Relaxed structures from a DFT study of the gas-phase insertion AlH(CH3)2 + SiH2 → AlH(SiH2CH3)(CH3)

They can include metastable forms and fragments. Learned potentials proposed many of the starting structures.

A free molecule (1 Al, 2 C, 9 H and 1 Si atoms, singlet), relaxed in ωB97X-D3(BJ):
13
pbc="F F F"
Al 1.113 0.694 0.87
C 2.046 0.786 -0.844
H 2.994 0.22 -0.797
H 1.461 0.39 -1.689
H 2.325 1.828 -1.083
C -1.767 -0.959 -0.575
H -1.101 -1.746 -0.964
H -2.775 -1.389 -0.465
H -1.818 -0.161 -1.332
Si -1.119 -0.286 1.062
H -1.119 -1.388 2.073
H -2.084 0.734 1.58
H 1.843 1.279 2.161

The reactants' complex (1 Al, 2 C, 9 H and 1 Si atoms, singlet), relaxed in ωB97X-D3(BJ):
13
pbc="F F F"
Al 0.075 -0.066 0.014
C 1.79 0.733 -0.445
H 2.632 0.036 -0.303
H 1.991 1.627 0.17
H 1.806 1.064 -1.498
C -1.628 0.863 -0.113
H -1.614 1.781 0.5
H -1.816 1.181 -1.153
H -2.482 0.25 0.213
H 0.171 -1.754 -0.593
Si 0.079 -2.498 0.838
H 0.4 -1.051 1.481
H -1.404 -2.167 0.889
